Relaxed point defects in Mg3CdS4 (P-43m)

Each is one defect in a periodic cell, named by the atoms that it adds and removes. Nearby atoms may have rearranged, and its site needn't be the most stable one. Unless it was free, the lattice is the bulk crystal's, which may come from another functional.

P in place of one S atom (Cd6Mg18PS23, charge +1), relaxed in r2SCAN:
48
Lattice="-5.7138 -5.7138 5.7138 -5.7138 5.7138 5.7138 -5.7138 0 -11.4276" pbc="T T T"
S -7.156 -1.393 -9.865
S -7.36 1.411 -7.08
Mg -8.496 -2.68 -5.768
Cd -5.588 0.085 -5.805
Mg -8.69 2.877 -5.646
Cd -11.448 -5.428 -5.43
S -6.945 -1.449 -4.343
S -10.002 1.408 -4.195
P -9.654 -3.889 -3.869
Mg -8.488 -0.122 -3.055
Mg -11.949 -2.984 -2.978
Mg -2.782 0.032 -2.86
Mg -5.692 2.77 -2.882
Mg -11.384 2.888 -2.829
S -9.744 -2.283 -2.288
S -7.214 1.361 -1.542
S -12.899 1.507 -1.476
S -9.879 4.218 -1.453
S -4.154 -1.385 -1.425
S -15.766 -1.301 -1.256
Mg -8.45 -3.013 -0.143
Cd -5.699 0.026 0.014
Mg -8.47 2.833 -0.026
Cd -11.748 0.354 0.36
S -9.868 -4.214 1.417
S -7.241 -1.48 1.357
S -12.88 -1.524 1.471
S -9.861 1.47 1.461
S -4.299 1.524 1.528
S -7.133 4.252 1.472
Mg -5.785 -2.821 2.826
Mg -8.539 -0.045 2.863
Mg -2.982 -0.023 2.885
Mg -11.261 2.925 2.882
Mg -14.123 -0.049 3.008
Mg -5.721 2.937 2.973
S -9.986 -1.503 4.185
S -12.623 1.412 4.243
S -7.172 -4.194 4.304
S -4.351 -1.459 4.264
S -7.209 1.482 4.264
Mg -8.677 -2.859 5.685
Cd -11.269 -0.038 5.8
Cd -5.791 0.001 5.75
Mg -8.517 2.915 5.758
S -7.404 -1.383 7.159
S -9.935 1.555 7.231
Mg -8.681 0.055 8.665

P in place of one S atom (Cd6Mg18PS23, charge +3), relaxed in r2SCAN:
48
Lattice="-5.7138 -5.7138 5.7138 -5.7138 5.7138 5.7138 -5.7138 0 -11.4276" pbc="T T T"
S -7.254 -1.511 -9.883
S -9.999 -1.514 -7.084
S -7.348 1.391 -7.119
Cd -5.54 0.198 -5.857
Mg -8.73 2.802 -5.702
Mg -8.402 -2.558 -5.598
S -6.899 -1.206 -4.307
S -10.049 1.463 -4.194
P -9.185 -3.435 -3.158
Mg -8.41 0.15 -3.012
Mg -2.855 0.064 -2.903
Mg -11.511 2.798 -2.808
Mg -11.852 -2.806 -2.691
S -7.439 -4.056 -2.023
S -9.763 -1.727 -1.943
S -4.149 -1.438 -1.474
S -7.115 1.494 -1.493
S -13.025 1.509 -1.365
S -10.028 4.097 -1.383
Mg -8.462 -2.795 -0.027
Cd -5.647 0.016 -0.049
Mg -8.515 2.774 -0.003
Cd -11.713 0.275 0.296
S -9.835 -4.139 1.374
S -12.909 -1.581 1.402
S -7.106 -1.456 1.411
S -9.88 1.395 1.465
S -4.255 1.469 1.467
S -7.219 4.225 1.476
Mg -11.212 3.036 2.691
Mg -11.361 -2.899 2.81
Mg -5.714 -2.842 2.879
Mg -2.989 -0.051 2.875
Mg -8.482 -0.049 2.864
Mg -5.746 2.783 2.851
Mg -14.23 -0.437 3.028
S -7.193 -4.215 4.245
S -9.937 -1.491 4.191
S -4.291 4.237 4.233
S -7.191 1.451 4.266
Cd -6.105 5.373 5.443
Mg -8.594 -2.884 5.722
Cd -5.748 -0.005 5.736
Mg -8.59 2.809 5.712
Cd -11.144 -0.327 5.976
S -7.281 -1.427 7.189
S -10.003 1.482 7.184
Mg -8.637 0.048 8.616

P in place of one S atom (Cd6Mg18PS23, charge +2, atomic moments summing to 0.5 μB), relaxed in r2SCAN:
48
Lattice="-5.7138 -5.7138 5.7138 -5.7138 5.7138 5.7138 -5.7138 0 -11.4276" pbc="T T T"
S -7.207 -1.484 -9.872
S -7.349 1.388 -7.051
Cd -5.563 0.103 -5.783
Mg -8.456 -2.587 -5.705
Mg -8.707 2.839 -5.629
S -6.911 -1.386 -4.279
S -10.018 1.414 -4.177
P -9.52 -3.562 -3.542
Mg -8.407 0.025 -3.015
Mg -2.851 0.057 -2.93
Mg -11.436 2.823 -2.804
Mg -11.928 -2.836 -2.739
S -9.676 -2.001 -2.08
S -4.119 -1.411 -1.452
S -7.148 1.45 -1.513
S -12.985 1.505 -1.421
S -9.955 4.172 -1.431
Mg -8.382 -2.939 -0.048
Cd -5.66 0.011 -0.042
Mg -8.496 2.824 -0.014
Cd -11.746 0.334 0.352
S -9.888 -4.139 1.397
S -7.153 -1.445 1.399
S -12.965 -1.479 1.489
S -9.863 1.434 1.456
S -4.252 1.473 1.472
S -7.171 4.256 1.458
Mg -11.398 -2.856 2.831
Mg -5.726 -2.828 2.829
Mg -5.735 2.83 2.836
Mg -8.512 -0.044 2.867
Mg -2.964 -0.022 2.874
Mg -11.235 2.914 2.865
Mg -14.202 -0.104 3.095
S -7.205 -4.186 4.232
S -9.941 -1.488 4.203
S -12.69 1.44 4.201
S -4.313 -1.469 4.277
S -7.189 1.476 4.256
S -4.276 4.24 4.272
Cd -6.093 5.428 5.439
Mg -8.634 -2.854 5.71
Cd -11.327 -0.071 5.746
Cd -5.756 0.007 5.726
Mg -8.576 2.826 5.742
S -7.31 -1.405 7.172
S -9.983 1.49 7.197
Mg -8.663 0.045 8.603

P in place of one S atom (Cd12Mg36PS47, charge -1), relaxed in r2SCAN:
96
Lattice="5.7138 11.4276 5.7138 5.7138 5.7138 -11.4276 -5.7138 11.4276 -5.7138" pbc="T T T"
Cd 0.115 17.269 -17.023
P 1.524 18.678 -15.612
Mg 2.866 11.446 -14.273
Mg 0.005 14.324 -14.287
Mg 2.859 17.155 -14.28
S 4.262 12.896 -12.876
S 1.488 15.651 -12.862
Cd 0.016 17.175 -11.468
Mg 2.886 8.582 -11.422
Cd 5.731 11.405 -11.407
Cd 0.013 11.455 -11.418
Mg 2.879 14.287 -11.411
Mg 2.865 20.016 -11.443
S -1.448 15.706 -9.973
S 1.481 18.632 -9.96
S 4.255 21.403 -9.951
S 4.212 10.007 -9.936
S 1.48 12.922 -9.946
S 4.262 15.683 -9.941
Mg 2.886 5.727 -8.571
Mg 0.007 8.594 -8.558
Mg 5.718 8.588 -8.566
Mg 0.014 14.32 -8.58
Mg 5.725 14.291 -8.558
Mg 2.872 17.167 -8.573
Mg 5.73 20.02 -8.564
Mg 2.872 22.879 -8.568
Mg -2.859 11.443 -8.536
Mg 2.844 11.455 -8.546
S 4.209 7.218 -7.151
S 1.453 9.993 -7.159
S -1.44 12.935 -7.214
S 4.239 12.928 -7.165
S 1.489 15.701 -7.185
S 7.187 15.682 -7.174
S 4.256 18.636 -7.176
S 9.956 18.62 -7.183
S 1.482 21.412 -7.176
S 7.191 21.406 -7.17
S 4.254 24.345 -7.176
S 7.178 10.012 -7.136
Mg 2.867 2.879 -5.705
Cd 0.007 5.741 -5.699
Mg -2.861 8.611 -5.707
Mg 2.844 8.605 -5.697
Cd -0.042 11.462 -5.695
Cd 5.717 11.467 -5.687
Mg -2.855 14.303 -5.703
Mg 2.854 14.312 -5.698
Mg 8.589 14.305 -5.699
Cd 0.028 17.182 -5.71
Cd 5.733 17.167 -5.702
Mg 2.875 20.031 -5.703
S 1.479 7.207 -4.231
S -1.436 9.938 -4.223
S 4.242 9.986 -4.225
S 1.47 12.918 -4.233
S 7.189 12.93 -4.22
S -1.421 15.727 -4.248
S 4.252 15.699 -4.232
S 9.955 15.679 -4.247
S 1.494 18.645 -4.236
S 7.192 18.635 -4.23
S 4.257 21.415 -4.234
Mg 2.879 5.74 -2.867
Mg 5.731 8.597 -2.861
Mg -2.851 17.132 -2.85
Mg 0.004 2.868 -2.824
Mg 0.014 8.573 -2.832
Mg 2.855 11.452 -2.842
Mg -0.013 14.303 -2.849
Mg 5.723 14.315 -2.839
Mg 2.861 17.166 -2.842
Mg 0.014 20.02 -2.837
S 1.491 4.293 -1.498
S 4.264 7.214 -1.475
S 1.487 9.969 -1.452
S 4.251 12.921 -1.457
S 1.479 15.69 -1.458
S 7.19 15.7 -1.454
S -1.47 18.623 -1.469
S 4.25 18.632 -1.457
S 1.465 21.394 -1.469
S -1.429 12.906 -1.431
Mg 2.871 8.577 0.011
Cd 0.024 11.448 0.023
Cd 5.726 11.453 0.02
Mg 2.864 14.306 0.018
Cd 0.007 17.169 0.007
S 1.482 7.193 1.481
S 4.253 9.968 1.474
S 1.493 12.913 1.493
S 7.196 12.921 1.482
S 4.256 15.692 1.48
S 1.479 18.627 1.48
Mg 2.88 11.441 2.881

P in place of one S atom (Cd12Mg36PS47, atomic moments summing to 0.5 μB), relaxed in r2SCAN:
96
Lattice="5.7138 11.4276 5.7138 5.7138 5.7138 -11.4276 -5.7138 11.4276 -5.7138" pbc="T T T"
Mg 0.01 14.33 -14.296
Mg 2.958 17.151 -14.165
S 1.494 15.667 -12.866
S 4.227 24.303 -12.912
Cd 5.653 5.874 -11.453
Cd -0.022 11.455 -11.429
Mg 2.88 14.267 -11.419
Cd 0.011 17.131 -11.415
Mg 2.861 20.001 -11.413
S 4.241 9.939 -9.951
S 1.494 12.881 -9.968
S -1.463 15.665 -9.951
S 1.472 18.61 -9.952
S 4.236 21.411 -9.957
S 7.182 24.347 -9.956
S 4.257 15.663 -9.948
Mg -0.006 8.583 -8.573
Mg 2.862 11.417 -8.566
Mg 0.041 14.287 -8.602
Mg 5.721 14.269 -8.564
Mg 2.864 17.139 -8.571
Mg 8.555 17.138 -8.585
Mg 0.002 19.997 -8.566
Mg 5.705 20.015 -8.576
Mg 2.857 22.875 -8.565
Mg 5.615 8.499 -8.509
S -1.397 12.863 -7.256
S 1.476 9.95 -7.177
S 7.166 9.914 -7.198
S 4.246 12.889 -7.179
S 1.474 15.676 -7.179
S 7.179 15.675 -7.183
S 4.243 18.617 -7.191
S 9.892 18.67 -7.243
S 1.465 21.399 -7.185
S 7.156 21.42 -7.187
S 4.245 24.365 -7.199
S 4.178 7.14 -7.12
Mg -2.773 14.242 -5.819
Mg 2.851 2.868 -5.715
Cd -0.01 5.743 -5.731
Mg -2.875 8.622 -5.696
Mg 2.833 8.572 -5.682
Cd 0.011 11.422 -5.705
Cd 5.728 11.418 -5.723
Mg 2.862 14.283 -5.712
Mg 8.584 14.293 -5.725
Cd 0.007 17.146 -5.702
Cd 5.711 17.15 -5.72
Mg 2.847 19.997 -5.723
Mg 8.538 20.028 -5.721
S 7.189 12.905 -4.257
S -1.463 15.649 -4.265
S 9.961 15.711 -4.266
S 4.233 21.383 -4.259
S 1.459 7.176 -4.229
S -1.449 9.965 -4.215
S 4.253 9.959 -4.245
P -4.177 12.88 -4.228
S 1.479 12.894 -4.242
S 4.241 15.685 -4.247
S 1.462 18.632 -4.229
S 7.177 18.619 -4.245
Mg -2.863 5.729 -2.861
Mg 2.862 5.714 -2.86
Mg 2.861 11.422 -2.853
Mg 0.018 14.29 -2.857
Mg 5.702 14.279 -2.867
Mg -2.867 17.105 -2.874
Mg 8.546 17.13 -2.857
Mg 2.86 17.162 -2.854
Mg 2.851 22.853 -2.87
Mg 0.005 8.558 -2.838
Mg -0.014 20.015 -2.834
S 1.483 4.238 -1.483
S -1.455 7.162 -1.456
S 4.252 7.176 -1.469
S 1.479 9.951 -1.459
S 4.235 12.901 -1.47
S 1.472 15.695 -1.473
S 7.158 15.666 -1.472
S 4.221 18.655 -1.464
S -1.395 12.925 -1.398
S 1.436 21.441 -1.447
Cd 0.014 5.683 0.008
Mg 2.863 8.556 0.004
Cd 0.042 11.413 0.042
Cd 5.707 11.436 -0.001
Mg 2.853 14.3 -0.005
Cd 0.004 17.159 0.004
S 4.24 15.701 1.449
S 1.471 7.172 1.47
S 4.241 9.962 1.466
S 1.479 12.919 1.481
S 7.178 12.906 1.467
Mg 5.706 14.313 2.834

N in place of one S atom (Cd6Mg18NS23, charge +1), loosely relaxed in r2SCAN:
48
Lattice="-5.7138 -5.7138 5.7138 -5.7138 5.7138 5.7138 -5.7138 0 -11.4276" pbc="T T T"
S -7.253 -1.508 -9.866
Mg -8.684 -0.06 -8.456
S -7.285 1.473 -7.165
S -10.01 -1.542 -7.022
Cd -5.645 0.085 -5.818
Mg -8.651 2.851 -5.642
Mg -8.736 -2.803 -5.283
S -6.947 -1.44 -4.325
S -10.017 1.432 -4.164
N -9.626 -3.515 -3.515
Mg -11.614 -3.084 -3.067
Mg -8.455 -0.08 -3.015
Mg -2.91 0.075 -2.953
Mg -14.303 0.003 -2.775
Mg -11.454 2.852 -2.746
S -9.547 -2.225 -2.238
S -9.918 4.368 -1.588
S -4.145 -1.413 -1.452
S -7.206 1.438 -1.545
S -13.067 1.568 -1.33
Mg -8.4 -2.971 -0.112
Cd -5.723 0.005 -0.051
Mg -8.546 2.934 -0.13
Cd -11.741 0.32 0.325
S -9.962 -4.123 1.38
S -7.171 -1.49 1.411
S -9.85 1.476 1.392
S -13.075 -1.352 1.528
S -4.271 1.41 1.49
S -7.208 4.246 1.462
Mg -11.493 -2.798 2.799
Mg -8.549 -0.046 2.835
Mg -5.765 2.796 2.818
Mg -5.71 -2.838 2.876
Mg -14.418 0.434 2.881
Mg -11.271 2.905 2.86
S -7.228 -4.216 4.241
S -9.952 -1.517 4.198
S -12.632 1.412 4.232
S -7.224 1.458 4.26
S -4.301 4.202 4.256
Cd -6.144 5.35 5.409
Mg -8.652 -2.875 5.735
Cd -11.335 -0.096 5.759
Cd -5.779 0.002 5.756
Mg -8.629 2.798 5.756
S -7.275 -1.475 7.195
S -9.973 1.438 7.252

N in place of one S atom (Cd6Mg18NS23, charge +3), loosely relaxed in r2SCAN:
48
Lattice="-5.7138 -5.7138 5.7138 -5.7138 5.7138 5.7138 -5.7138 0 -11.4276" pbc="T T T"
S -7.216 -1.473 -9.85
S -7.228 1.522 -7.22
S -9.994 -1.504 -7.054
Cd -5.634 0.096 -5.918
Mg -8.652 2.845 -5.703
Mg -8.708 -2.828 -5.451
S -6.959 -1.441 -4.455
S -9.964 1.404 -4.177
S -4.396 1.485 -4.177
N -9.633 -3.619 -3.634
Mg -11.648 -3.217 -3.256
Mg -8.257 0.052 -3.13
Mg -5.48 -2.649 -2.977
Mg -14.288 -0.004 -2.789
Mg -2.948 0.069 -2.807
Mg -11.431 2.826 -2.789
Mg -5.848 2.943 -2.824
S -9.02 -2.751 -2.33
S -7.324 -3.871 -1.698
S -9.904 4.323 -1.591
S -7.21 1.43 -1.469
S -4.19 -1.433 -1.37
S -13.034 1.552 -1.386
Mg -8.568 2.914 -0.096
Cd -5.723 0.012 0.024
Mg -8.499 -3.034 0.336
Cd -11.731 0.366 0.31
S -9.87 1.489 1.431
S -13.037 -1.371 1.469
S -7.195 -1.446 1.513
S -4.283 1.466 1.5
S -7.293 4.276 1.51
Mg -14.547 0.183 2.657
Mg -5.793 2.801 2.85
Mg -5.721 -2.812 2.934
Mg -8.564 0.027 2.909
Mg -2.961 -0.021 2.946
S -10.039 -1.419 4.23
S -4.299 4.22 4.231
S -7.24 -4.181 4.282
S -7.223 1.49 4.308
Cd -6.147 5.34 5.381
Mg -8.675 -2.827 5.738
Cd -5.752 0.019 5.73
Mg -8.6 2.823 5.801
Cd -11.236 -0.229 6.023
S -7.226 -1.461 7.186
S -9.996 1.482 7.271

N in place of one S atom (Cd6Mg18NS23, atomic moments summing to 0.7 μB), loosely relaxed in r2SCAN:
48
Lattice="-5.7138 -5.7138 5.7138 -5.7138 5.7138 5.7138 -5.7138 0 -11.4276" pbc="T T T"
S -7.103 -1.347 -9.966
Mg -8.596 -0.038 -8.508
S -7.184 1.46 -7.181
S -9.94 -1.575 -7.108
Cd -5.784 -0.056 -5.687
Cd -11.419 -0.035 -5.71
Mg -8.567 2.892 -5.716
Cd -11.305 -5.415 -5.597
Mg -8.712 -3.147 -5.575
S -7.27 -1.577 -4.257
S -9.966 1.48 -4.25
N -9.919 -4.252 -4.201
S -12.823 -1.57 -4.233
Mg -11.292 -3.145 -3.003
Mg -14.222 -0.042 -2.882
Mg -8.594 -0.031 -2.874
Mg -2.874 0.017 -2.85
Mg -11.43 2.891 -2.846
S -9.976 -1.578 -1.553
S -7.193 -4.219 -1.47
S -4.252 -1.459 -1.458
S -12.896 1.456 -1.468
S -7.214 1.469 -1.486
S -9.957 4.346 -1.526
S -15.685 -1.35 -1.393
Cd -11.405 -0.06 -0.065
Mg -8.592 -2.865 0.014
Cd -5.729 0.028 0.009
Mg -8.588 2.909 -0.042
S -9.958 1.467 1.42
S -10.021 -4.246 1.48
S -7.185 -1.471 1.472
S -12.961 -1.37 1.475
S -4.265 1.477 1.525
S -7.19 4.269 1.467
Mg -14.405 0.244 2.742
Mg -5.695 -2.866 2.843
Mg -11.486 -2.807 2.849
Mg -8.57 0.021 2.854
Mg -11.421 2.85 2.85
Mg -5.716 2.922 2.907
S -9.967 -1.462 4.242
S -7.181 -4.225 4.252
S -7.167 1.476 4.264
Mg -8.593 -2.859 5.729
Cd -11.427 0.024 5.704
Mg -8.517 2.918 5.726
S -9.905 1.472 7.167

N in place of one S atom (Cd6Mg18NS23, charge +2, atomic moments summing to 0.6 μB), loosely relaxed in r2SCAN:
48
Lattice="-5.7138 -5.7138 5.7138 -5.7138 5.7138 5.7138 -5.7138 0 -11.4276" pbc="T T T"
S -7.248 -1.485 -9.86
S -7.263 1.459 -7.145
S -10.024 -1.519 -7.04
Cd -5.646 0.049 -5.783
Mg -8.666 2.866 -5.66
Mg -8.712 -2.775 -5.399
S -6.97 -1.474 -4.296
S -10.036 1.447 -4.187
N -9.58 -3.482 -3.495
Mg -11.695 -3.145 -3.105
Mg -8.422 0.025 -3.081
Mg -2.908 0.073 -2.92
Mg -14.32 -0.002 -2.787
Mg -11.47 2.856 -2.756
S -9.427 -2.307 -2.311
S -9.938 4.347 -1.567
S -7.207 1.441 -1.532
S -4.145 -1.41 -1.433
S -13.07 1.555 -1.339
Mg -8.542 2.931 -0.111
Mg -8.371 -3.054 0.015
Cd -5.717 0.007 -0.043
Cd -11.747 0.36 0.359
S -9.996 -4.146 1.416
S -7.173 -1.485 1.416
S -9.842 1.479 1.404
S -13.074 -1.355 1.52
S -4.278 1.429 1.487
S -7.22 4.269 1.459
Mg -11.498 -2.784 2.83
Mg -8.547 -0.043 2.845
Mg -5.782 2.806 2.806
Mg -5.711 -2.841 2.871
Mg -14.39 0.318 2.909
Mg -11.229 2.901 2.874
Mg -2.983 -0.043 2.954
S -9.96 -1.496 4.206
S -12.66 1.429 4.218
S -4.303 4.197 4.236
S -7.227 -4.197 4.251
S -7.237 1.477 4.255
Cd -6.169 5.32 5.363
Mg -8.663 -2.861 5.733
Cd -5.796 0.027 5.724
Cd -11.338 -0.082 5.766
Mg -8.623 2.808 5.77
S -7.244 -1.473 7.196
S -9.973 1.444 7.247

N in place of one S atom (Cd12Mg36NS47, charge -1), relaxed in r2SCAN:
96
Lattice="5.7138 11.4276 5.7138 5.7138 5.7138 -11.4276 -5.7138 11.4276 -5.7138" pbc="T T T"
Mg 0.002 14.324 -14.301
S 1.489 15.731 -12.961
Mg 2.834 14.322 -11.466
Cd -0.006 17.14 -11.469
Mg 2.854 19.995 -11.453
Mg 2.898 8.559 -11.425
Cd 0.005 11.436 -11.422
S 1.477 12.907 -9.952
S -1.467 15.678 -9.959
S 4.239 15.678 -9.968
S 1.464 18.609 -9.965
S 4.248 21.378 -9.964
S 4.303 9.901 -9.938
Mg 5.964 8.349 -8.796
Mg 2.898 5.717 -8.584
Mg -0.003 8.576 -8.566
Mg 2.891 11.393 -8.594
Mg 5.716 14.289 -8.582
Mg 2.843 17.138 -8.574
Mg 5.719 19.993 -8.568
Mg 2.863 22.86 -8.581
Mg -2.871 11.43 -8.532
Mg -0.036 14.267 -8.537
S 4.3 7.209 -7.247
S 7.183 9.913 -7.232
S 1.47 9.964 -7.182
S 4.249 12.894 -7.194
S 1.456 15.674 -7.174
S 7.185 15.676 -7.184
S 4.233 18.612 -7.18
S 1.468 21.391 -7.19
S 7.19 21.378 -7.173
S 4.254 24.334 -7.195
S -1.533 12.922 -7.13
Mg 2.892 8.553 -5.751
Cd 5.742 11.394 -5.765
Mg 2.862 2.862 -5.717
Cd 0.006 5.723 -5.709
Mg -2.873 8.61 -5.712
Cd -0.041 11.426 -5.721
Mg 2.854 14.277 -5.72
Mg 8.612 14.325 -5.705
Cd -0.05 17.108 -5.687
Cd 5.723 17.15 -5.71
Mg 2.843 20 -5.703
Mg -3.081 14.062 -5.465
Cd -5.449 11.696 -5.448
S 4.255 9.96 -4.26
S 1.463 12.895 -4.252
S 7.194 12.899 -4.27
S 10.015 15.73 -4.281
S 1.476 7.193 -4.238
S -1.532 10.017 -4.226
N -4.19 12.952 -4.191
S -1.517 15.628 -4.247
S 4.238 15.677 -4.247
S 1.444 18.612 -4.234
S 7.186 18.617 -4.239
S 4.234 21.396 -4.238
Mg -3.081 11.679 -3.082
Mg -2.854 5.711 -2.854
Mg -0.038 8.608 -2.882
Mg 5.708 8.563 -2.861
Mg 2.855 11.424 -2.873
Mg -0.024 14.281 -2.863
Mg 5.725 14.286 -2.871
Mg -2.858 17.124 -2.859
Mg 2.847 17.146 -2.852
Mg 0.002 2.845 -2.817
Mg 2.834 5.679 -2.823
Mg 0.01 20.039 -2.816
S -1.47 7.189 -1.471
S 4.234 7.181 -1.466
S 1.461 9.965 -1.477
S -1.513 12.895 -1.515
S 4.248 12.899 -1.482
S 1.464 15.664 -1.467
S 7.191 15.683 -1.48
S -1.473 18.614 -1.475
S 4.233 18.62 -1.461
S 1.49 4.186 -1.413
S 1.433 21.444 -1.413
Cd -0.006 5.681 -0.007
Mg 2.847 8.575 0.001
Cd 5.717 11.436 0.007
Cd -0.038 11.452 -0.039
Mg 2.86 14.279 0.004
Cd -0.002 17.151 -0.002
S 1.466 7.18 1.464
S 4.245 9.962 1.47
S 1.471 12.883 1.47
S 7.188 12.904 1.471
S 4.255 15.664 1.475
S 1.472 18.609 1.471
Mg 2.892 11.443 2.891
S 4.297 12.864 4.297

Cu in place of one Mg atom (Cd6CuMg17S24, charge -1), relaxed in r2SCAN:
48
Lattice="-5.7138 -5.7138 5.7138 -5.7138 5.7138 5.7138 -5.7138 0 -11.4276" pbc="T T T"
Mg -8.52 0.042 -8.548
S -7.128 1.54 -7.242
Cd -5.764 0.046 -5.765
Cd -11.373 -5.671 -5.665
Mg -8.614 -2.868 -5.678
Cd -11.443 -0.047 -5.666
Mg -8.524 2.848 -5.747
S -7.179 -1.46 -4.251
S -9.949 1.483 -4.259
S -10.011 -4.178 -4.184
S -12.838 -1.518 -4.19
Mg -5.724 -2.86 -2.87
Cu -11.422 -2.841 -2.864
Mg -14.23 -0.038 -2.861
Mg -8.621 -0.038 -2.852
Mg -2.856 0.006 -2.857
Mg -11.427 2.855 -2.856
Mg -5.723 2.857 -2.859
S -7.18 -4.247 -1.464
S -15.672 -1.462 -1.465
S -10.011 -1.52 -1.525
S -4.244 -1.477 -1.47
S -12.902 1.481 -1.452
S -7.196 1.456 -1.474
S -9.961 4.248 -1.462
Cd -11.405 -0.049 -0.05
Mg -8.623 -2.844 -0.041
Cd -5.717 0 0.002
Mg -8.58 2.852 -0.002
S -9.967 -4.25 1.47
S -12.903 -1.45 1.483
S -7.19 -1.486 1.457
S -1.464 -1.464 1.463
S -9.963 1.455 1.468
S -4.244 1.468 1.465
S -7.18 4.239 1.47
Mg -14.331 0.04 2.837
Mg -5.701 -2.858 2.861
Mg -8.568 -0.009 2.858
Mg -5.701 2.855 2.869
S -7.172 -4.252 4.245
S -4.233 -1.452 4.231
S -7.175 1.456 4.248
S -9.945 -1.487 4.257
Cd -11.419 -0.001 5.71
Mg -8.559 2.852 5.719
Mg -8.513 -2.844 5.757
S -9.943 1.454 7.189

Cu in place of one Mg atom (Cd6CuMg17S24, charge +3), relaxed in r2SCAN:
48
Lattice="-5.7138 -5.7138 5.7138 -5.7138 5.7138 5.7138 -5.7138 0 -11.4276" pbc="T T T"
S -7.18 -1.45 -9.891
S -9.976 -1.368 -7.159
S -7.242 1.435 -7.095
Mg -8.517 -2.661 -5.795
Cd -5.574 -0.027 -5.707
Mg -8.654 2.972 -5.687
S -9.795 -4.323 -4.302
S -9.974 1.496 -4.251
S -7.126 -1.453 -4.231
Mg -8.249 0.319 -3.123
Cu -12.364 -2.835 -2.85
Mg -5.619 -2.774 -2.789
Mg -2.846 0.02 -2.795
Mg -11.42 2.867 -2.833
S -10.297 -3.459 -2.531
S -7.154 -4.219 -1.518
S -12.929 1.505 -1.453
S -4.204 -1.411 -1.402
S -7.133 1.511 -1.416
S -9.946 4.18 -1.439
Cd -0.208 -0.099 -0.106
Cd -5.655 0.042 0.039
Mg -8.521 2.884 0.048
Mg -8.209 -3.156 0.334
Cd -11.722 0.362 0.358
S -9.964 -4.233 1.51
S -12.856 -1.51 1.481
S -7.151 -1.393 1.498
S -9.911 1.518 1.515
S -4.241 1.559 1.488
S -7.186 4.33 1.477
Mg -2.926 0.022 2.794
Mg -11.36 -2.817 2.928
Mg -5.688 -2.777 2.897
Mg -8.539 0.044 2.903
Mg -5.735 2.923 2.85
Mg -14.211 -0.144 2.983
S -9.942 -1.399 4.248
S -7.179 -4.158 4.261
S -7.19 1.556 4.253
Mg -8.611 -2.81 5.697
Cd -11.379 0.011 5.741
Cd -5.734 0.104 5.662
Mg -8.57 2.884 5.752
S -7.248 -1.352 7.151
S -9.998 1.548 7.194
Mg -8.651 0.095 8.578
S -9.975 -1.391 9.971

Cu in place of one Mg atom (Cd6CuMg17S24, atomic moments summing to 0.8 μB), relaxed in r2SCAN:
48
Lattice="-5.7138 -5.7138 5.7138 -5.7138 5.7138 5.7138 -5.7138 0 -11.4276" pbc="T T T"
S -7.165 -1.433 -9.95
Mg -8.528 0.084 -8.58
S -9.912 -1.433 -7.215
S -7.141 1.624 -7.213
S -9.988 4.26 -7.149
Cd -5.72 0.075 -5.751
Cd -11.413 -5.639 -5.68
Mg -8.544 -2.838 -5.744
Cd -11.429 -0.075 -5.689
Mg -8.593 2.88 -5.682
S -7.15 -1.451 -4.281
S -9.995 -4.095 -4.216
S -12.852 -1.602 -4.214
S -9.971 1.438 -4.24
Cu -11.427 -2.851 -2.86
Mg -8.606 -0.074 -2.868
Mg -2.854 -0.004 -2.857
Mg -11.426 2.858 -2.857
Mg -14.246 -0.073 -2.844
Mg -5.754 2.855 -2.845
S -7.156 -4.23 -1.461
S -10.002 -1.606 -1.5
S -4.231 -1.481 -1.463
S -12.879 1.437 -1.473
S -7.226 1.43 -1.482
S -9.971 4.279 -1.479
Mg -8.561 -2.879 0.02
Cd -11.418 -0.075 -0.026
Cd -5.718 -0.005 -0.012
Mg -8.586 2.858 -0.018
S -9.96 1.435 1.439
S -9.97 -4.236 1.494
S -7.169 -1.476 1.471
S -12.936 -1.433 1.502
S -4.268 1.483 1.463
S -7.19 4.234 1.464
Mg -5.67 -2.857 2.846
Mg -11.408 2.855 2.834
Mg -8.569 -0.011 2.857
Mg -14.321 0.083 2.865
Mg -5.732 2.853 2.881
S -7.168 -4.236 4.222
S -9.968 -1.478 4.244
S -7.179 1.433 4.278
Mg -8.577 -2.88 5.695
Cd -11.418 -0.004 5.724
Mg -8.551 2.857 5.735
S -9.913 1.431 7.198

Cu in place of one Mg atom (Cd6CuMg17S24, charge +2, atomic moments summing to 0.8 μB), relaxed in r2SCAN:
48
Lattice="-5.7138 -5.7138 5.7138 -5.7138 5.7138 5.7138 -5.7138 0 -11.4276" pbc="T T T"
S -7.183 -1.43 -9.872
S -7.294 1.419 -7.061
Mg -8.543 -2.692 -5.771
Cd -5.617 0.022 -5.737
Mg -8.664 2.89 -5.659
S -7.057 -1.487 -4.274
S -10.017 1.454 -4.21
S -9.724 -4.102 -4.051
Mg -8.392 0.1 -3.105
Mg -2.799 0.035 -2.84
Mg -5.66 2.831 -2.828
Mg -11.411 2.891 -2.813
Cu -12.308 -2.773 -2.734
S -10.071 -2.687 -2.549
S -7.187 1.428 -1.497
S -12.926 1.517 -1.453
S -9.913 4.235 -1.45
S -15.721 -1.373 -1.357
S -4.162 -1.394 -1.42
Mg -8.458 -3.112 -0.057
Cd -5.698 0.01 0.017
Cd -0.147 0.036 0.041
Mg -8.49 2.872 -0.003
Cd -11.738 0.374 0.367
S -7.266 -1.492 1.336
S -9.927 -4.24 1.461
S -12.861 -1.519 1.468
S -9.868 1.493 1.475
S -4.289 1.509 1.51
S -7.15 4.283 1.474
Mg -5.772 -2.799 2.809
Mg -8.538 -0.039 2.856
Mg -2.944 0.011 2.866
Mg -11.268 2.926 2.902
Mg -5.734 2.905 2.912
Mg -14.144 -0.095 2.978
S -9.939 -1.476 4.236
S -12.704 1.421 4.192
S -7.21 1.484 4.249
S -7.173 -4.166 4.281
S -4.328 -1.438 4.255
Mg -8.625 -2.854 5.737
Cd -5.768 0.031 5.712
Mg -8.544 2.881 5.748
Cd -11.311 -0.022 5.771
S -7.302 -1.372 7.196
S -9.963 1.543 7.212
Mg -8.667 0.073 8.63
